Relaxed surfaces of TiO2 (C2/m)

Miller indices refer to the conventional cell with roughly a = 12.2 Å, b = 3.7 Å, c = 6.5 Å, beta = 107.0°. A slab's termination, or an adsorbate's site, needn't be the most stable one. Unless it was free, the lattice is the bulk crystal's, which may come from another functional.

A (100) slab (32 O and 16 Ti atoms), relaxed in r2SCAN+U with the first 20 atoms held:
48
Lattice="-7.4879 0 0 -3.7439 -6.5611 0 0 0 25.0135" pbc="T T F"
Ti -5.616 -0.626 8.984
Ti -1.872 -0.626 8.984
O -7.488 -4.211 9.635
O -3.744 -4.211 9.635
O -5.616 -2.236 9.707
O -1.872 -2.236 9.707
Ti -9.36 -4.055 10.082
Ti -5.616 -4.055 10.082
O -9.36 -6.119 10.574
O -5.616 -6.119 10.574
O -9.36 -4.015 11.941
O -5.616 -4.015 11.941
Ti -9.36 -6.078 12.434
Ti -5.616 -6.078 12.434
O -5.616 -1.336 12.809
O -1.872 -1.336 12.809
O -7.488 -5.923 12.88
O -3.744 -5.923 12.88
Ti -5.616 -2.946 13.531
Ti -1.872 -2.946 13.531
O -7.488 -5.968 6.142
O -3.744 -5.968 6.142
O -7.488 -3.09 6.725
O -3.744 -3.09 6.725
Ti -7.488 -1.096 6.766
Ti -3.744 -1.096 6.766
O -5.616 -1.19 7.085
O -1.872 -1.19 7.085
Ti -7.488 -4.648 7.527
Ti -3.744 -4.648 7.527
O -9.36 -4.977 8.12
O -5.616 -4.977 8.12
O -7.488 -0.423 8.548
O -3.744 -0.423 8.548
O -7.488 -3.149 13.967
O -3.744 -3.149 13.967
O -9.36 -5.156 14.396
O -5.616 -5.156 14.396
Ti -7.488 -5.485 14.988
Ti -3.744 -5.485 14.988
O -5.616 -2.383 15.431
O -1.872 -2.382 15.431
Ti -7.488 -2.476 15.749
Ti -3.744 -2.475 15.749
O -7.488 -0.482 15.79
O -3.744 -0.482 15.79
O -7.487 -4.166 16.373
O -3.744 -4.166 16.373

A (100) slab with H2O added as an adsorbate (2 H, 33 O and 16 Ti atoms), relaxed in r2SCAN+U with the first 16 atoms held:
51
Lattice="-7.4879 0 0 -3.7439 -6.5611 0 0 0 25.0135" pbc="T T F"
O -7.488 -5.968 6.141
O -3.744 -5.968 6.141
O -7.488 -3.09 6.724
O -3.744 -3.09 6.725
Ti -7.488 -1.096 6.765
Ti -3.744 -1.096 6.766
O -5.616 -1.19 7.084
O -1.872 -1.19 7.084
Ti -7.488 -4.648 7.526
Ti -3.744 -4.648 7.526
O -9.36 -4.977 8.119
O -5.616 -4.977 8.119
O -7.488 -0.423 8.547
O -3.744 -0.423 8.547
Ti -5.616 -0.626 8.983
Ti -1.872 -0.626 8.983
O -7.488 -4.151 9.494
O -3.743 -4.149 9.491
O -5.608 -2.215 9.713
O -1.862 -2.215 9.713
Ti -9.376 -4.075 9.955
Ti -5.631 -4.075 9.954
O -9.345 -6.059 10.524
O -5.597 -6.058 10.524
O -9.395 -4.016 11.857
O -5.628 -4.014 11.856
Ti -9.344 -5.969 12.453
Ti -5.601 -5.969 12.452
O -5.6 -1.266 12.546
O -1.927 -1.264 12.542
O -7.496 -5.867 12.958
O -3.753 -5.926 12.968
Ti -5.597 -2.828 13.309
Ti -1.913 -2.825 13.31
O -3.754 -3.061 13.813
O -7.497 -3.025 13.779
O -9.373 -5.072 14.36
O -5.618 -5.064 14.358
Ti -7.493 -5.314 14.946
Ti -3.75 -5.371 14.969
O -5.605 -2.201 15.207
O -1.899 -2.207 15.201
Ti -7.5 -2.287 15.543
Ti -3.761 -2.302 15.661
O -7.51 -0.365 15.839
O -3.747 -0.299 15.761
O -3.749 -4.034 16.269
O -7.495 -3.929 16.29
O -3.46 -1.914 17.773
H -3.017 -1.064 17.881
H -2.948 -2.615 18.191

A (100) slab with H2O added as an adsorbate (2 H, 33 O and 16 Ti atoms), relaxed in r2SCAN+U with the first 16 atoms held:
51
Lattice="-7.4879 0 0 -3.7439 -6.5611 0 0 0 25.0135" pbc="T T F"
O -7.488 -5.968 6.141
O -3.744 -5.968 6.141
O -7.488 -3.09 6.724
O -3.744 -3.09 6.725
Ti -7.488 -1.096 6.765
Ti -3.744 -1.096 6.766
O -5.616 -1.19 7.084
O -1.872 -1.19 7.084
Ti -7.488 -4.648 7.526
Ti -3.744 -4.648 7.526
O -9.36 -4.977 8.119
O -5.616 -4.977 8.119
O -7.488 -0.423 8.547
O -3.744 -0.423 8.547
Ti -5.616 -0.626 8.983
Ti -1.872 -0.626 8.983
O -7.488 -4.15 9.501
O -3.744 -4.152 9.505
O -5.615 -2.209 9.721
O -1.872 -2.209 9.721
Ti -9.358 -4.066 9.966
Ti -5.617 -4.066 9.966
O -9.358 -6.068 10.525
O -5.617 -6.068 10.525
O -9.348 -4.006 11.859
O -5.627 -4.006 11.859
Ti -9.356 -5.99 12.423
Ti -5.617 -5.99 12.423
O -5.562 -1.278 12.629
O -1.924 -1.278 12.629
O -7.487 -5.863 12.926
O -3.743 -5.934 12.899
Ti -5.537 -2.862 13.368
Ti -1.949 -2.862 13.369
O -3.743 -3.174 13.825
O -7.487 -3.098 13.848
O -9.36 -5.071 14.317
O -5.613 -5.072 14.317
Ti -3.742 -5.404 14.892
Ti -7.486 -5.178 14.853
O -5.575 -2.286 15.289
O -1.91 -2.286 15.289
Ti -7.487 -2.306 15.575
O -7.487 -0.412 15.722
O -3.744 -0.215 15.827
Ti -3.743 -2.446 15.922
O -3.744 -4.209 16.285
O -7.486 -4.01 16.283
H -3.743 -0.07 16.786
O -3.737 -1.942 17.696
H -3.744 -2.639 18.357

A (100) slab with NH3 added as an adsorbate (3 H, 1 N, 32 O and 16 Ti atoms), relaxed in r2SCAN+U with the first 16 atoms held:
52
Lattice="-7.4879 0 0 -3.7439 -6.5611 0 0 0 25.0135" pbc="T T F"
O -7.488 -5.968 6.141
O -3.744 -5.968 6.141
O -7.488 -3.09 6.724
O -3.744 -3.09 6.725
Ti -7.488 -1.096 6.765
Ti -3.744 -1.096 6.766
O -5.616 -1.19 7.084
O -1.872 -1.19 7.084
Ti -7.488 -4.648 7.526
Ti -3.744 -4.648 7.526
O -9.36 -4.977 8.119
O -5.616 -4.977 8.119
O -7.488 -0.423 8.547
O -3.744 -0.423 8.547
Ti -5.616 -0.626 8.983
Ti -1.872 -0.626 8.983
O -7.488 -4.152 9.495
O -3.744 -4.149 9.491
O -5.608 -2.215 9.714
O -1.861 -2.215 9.713
Ti -9.376 -4.074 9.955
Ti -5.631 -4.074 9.955
O -9.346 -6.06 10.525
O -5.596 -6.058 10.524
O -9.401 -4.014 11.855
O -5.631 -4.013 11.857
Ti -9.351 -5.97 12.451
Ti -5.606 -5.972 12.451
O -1.936 -1.266 12.547
O -5.602 -1.267 12.558
O -7.503 -5.859 12.951
O -3.759 -5.931 12.968
Ti -5.592 -2.834 13.316
Ti -1.922 -2.83 13.312
O -3.755 -3.07 13.811
O -7.499 -3.029 13.781
O -9.383 -5.06 14.355
O -5.624 -5.064 14.357
Ti -7.503 -5.301 14.935
Ti -3.758 -5.37 14.971
O -5.602 -2.206 15.222
O -1.902 -2.202 15.204
Ti -7.496 -2.284 15.539
Ti -3.749 -2.293 15.676
O -3.778 -0.29 15.734
O -7.514 -0.366 15.855
O -3.77 -4.044 16.266
O -7.503 -3.92 16.298
N -3.32 -1.878 17.831
H -2.669 -1.1 17.857
H -2.919 -2.698 18.269
H -4.147 -1.599 18.345

A (100) slab with NH3 added as an adsorbate (3 H, 1 N, 32 O and 16 Ti atoms), relaxed in r2SCAN+U with the first 16 atoms held:
52
Lattice="-7.4879 0 0 -3.7439 -6.5611 0 0 0 25.0135" pbc="T T F"
O -7.488 -5.968 6.141
O -3.744 -5.968 6.141
O -7.488 -3.09 6.724
O -3.744 -3.09 6.725
Ti -7.488 -1.096 6.765
Ti -3.744 -1.096 6.766
O -5.616 -1.19 7.084
O -1.872 -1.19 7.084
Ti -7.488 -4.648 7.526
Ti -3.744 -4.648 7.526
O -9.36 -4.977 8.119
O -5.616 -4.977 8.119
O -7.488 -0.423 8.547
O -3.744 -0.423 8.547
Ti -5.616 -0.626 8.983
Ti -1.872 -0.626 8.983
O -7.487 -4.153 9.505
O -3.744 -4.152 9.499
O -5.609 -2.209 9.723
O -1.861 -2.21 9.721
Ti -9.377 -4.063 9.976
Ti -5.631 -4.062 9.975
O -9.341 -6.07 10.526
O -5.603 -6.069 10.525
O -9.409 -4.005 11.865
O -5.615 -4.005 11.866
Ti -9.327 -6 12.423
Ti -5.63 -6.002 12.418
O -5.54 -1.28 12.647
O -1.986 -1.28 12.633
O -3.755 -5.965 12.918
O -7.494 -5.82 12.896
Ti -5.55 -2.873 13.388
Ti -1.962 -2.867 13.387
O -7.5 -3.066 13.836
O -3.755 -3.194 13.905
O -9.37 -5.065 14.321
O -5.62 -5.056 14.329
Ti -3.755 -5.408 14.829
Ti -7.495 -5.242 14.892
O -5.605 -2.27 15.289
O -1.9 -2.24 15.279
Ti -7.509 -2.311 15.585
O -7.481 -0.352 15.733
O -3.742 -0.272 15.656
Ti -3.768 -2.12 15.878
O -3.71 -4.154 16.343
O -7.513 -3.988 16.299
H -3.219 -4.441 17.118
N -3.798 -1.923 17.77
H -3.786 -1.004 18.189
H -4.004 -2.635 18.455

A (100) slab with NH3 added as an adsorbate (3 H, 1 N, 32 O and 16 Ti atoms), relaxed in r2SCAN+U with the first 16 atoms held:
52
Lattice="-7.4879 0 0 -3.7439 -6.5611 0 0 0 25.0135" pbc="T T F"
O -7.488 -5.968 6.141
O -3.744 -5.968 6.141
O -7.488 -3.09 6.724
O -3.744 -3.09 6.725
Ti -7.488 -1.096 6.765
Ti -3.744 -1.096 6.766
O -5.616 -1.19 7.084
O -1.872 -1.19 7.084
Ti -7.488 -4.648 7.526
Ti -3.744 -4.648 7.526
O -9.36 -4.977 8.119
O -5.616 -4.977 8.119
O -7.488 -0.423 8.547
O -3.744 -0.423 8.547
Ti -5.616 -0.626 8.983
Ti -1.872 -0.626 8.983
O -7.488 -4.151 9.498
O -3.744 -4.148 9.494
O -5.618 -2.213 9.713
O -1.871 -2.213 9.713
Ti -9.36 -4.076 9.95
Ti -5.615 -4.076 9.95
O -9.363 -6.06 10.524
O -5.615 -6.058 10.523
O -9.367 -4.011 11.85
O -5.593 -4.009 11.852
Ti -9.357 -5.97 12.449
Ti -5.614 -5.969 12.449
O -1.905 -1.268 12.55
O -5.568 -1.269 12.561
O -7.485 -5.859 12.938
O -3.741 -5.935 12.957
Ti -5.567 -2.836 13.314
Ti -1.898 -2.831 13.31
O -3.732 -3.064 13.81
O -7.475 -3.024 13.776
O -9.366 -5.063 14.341
O -5.607 -5.066 14.34
Ti -7.49 -5.312 14.928
Ti -3.744 -5.383 14.96
O -5.581 -2.222 15.235
O -1.878 -2.217 15.213
Ti -7.469 -2.298 15.53
Ti -3.723 -2.308 15.671
O -3.757 -0.301 15.717
O -7.495 -0.374 15.84
O -3.758 -4.058 16.258
O -7.493 -3.935 16.288
N -3.241 -1.9 17.817
H -2.651 -1.075 17.844
H -2.752 -2.703 18.193
H -4.056 -1.718 18.391

A (100) slab (32 O and 16 Ti atoms), relaxed in r2SCAN+U with the first 16 atoms held:
48
Lattice="-7.4879 0 0 -3.7439 -6.5611 0 0 0 25.0135" pbc="T T F"
O -7.488 -5.968 6.141
O -3.744 -5.968 6.141
O -7.488 -3.09 6.724
O -3.744 -3.09 6.725
Ti -7.488 -1.096 6.765
Ti -3.744 -1.096 6.766
O -5.616 -1.19 7.084
O -1.872 -1.19 7.084
Ti -7.488 -4.648 7.526
Ti -3.744 -4.648 7.526
O -9.36 -4.977 8.119
O -5.616 -4.977 8.119
O -7.488 -0.423 8.547
O -3.744 -0.423 8.547
Ti -5.616 -0.626 8.983
Ti -1.872 -0.626 8.983
O -7.488 -4.147 9.492
O -3.744 -4.148 9.492
O -5.616 -2.215 9.709
O -1.872 -2.215 9.709
Ti -9.361 -4.082 9.943
Ti -5.616 -4.082 9.943
O -9.359 -6.051 10.522
O -5.615 -6.051 10.522
O -9.362 -4.017 11.849
O -5.618 -4.017 11.849
Ti -9.359 -5.95 12.464
Ti -5.615 -5.95 12.464
O -5.618 -1.253 12.492
O -1.875 -1.253 12.492
O -7.489 -5.899 12.983
O -3.745 -5.899 12.983
Ti -5.619 -2.798 13.274
Ti -1.875 -2.798 13.274
O -7.49 -3.007 13.753
O -3.746 -3.007 13.753
O -9.362 -5.072 14.365
O -5.618 -5.072 14.365
Ti -7.489 -5.35 14.984
Ti -3.746 -5.35 14.984
O -5.618 -2.177 15.157
O -1.874 -2.177 15.157
Ti -7.49 -2.282 15.534
Ti -3.746 -2.282 15.534
O -7.49 -0.335 15.824
O -3.746 -0.335 15.824
O -7.49 -3.929 16.254
O -3.746 -3.929 16.254
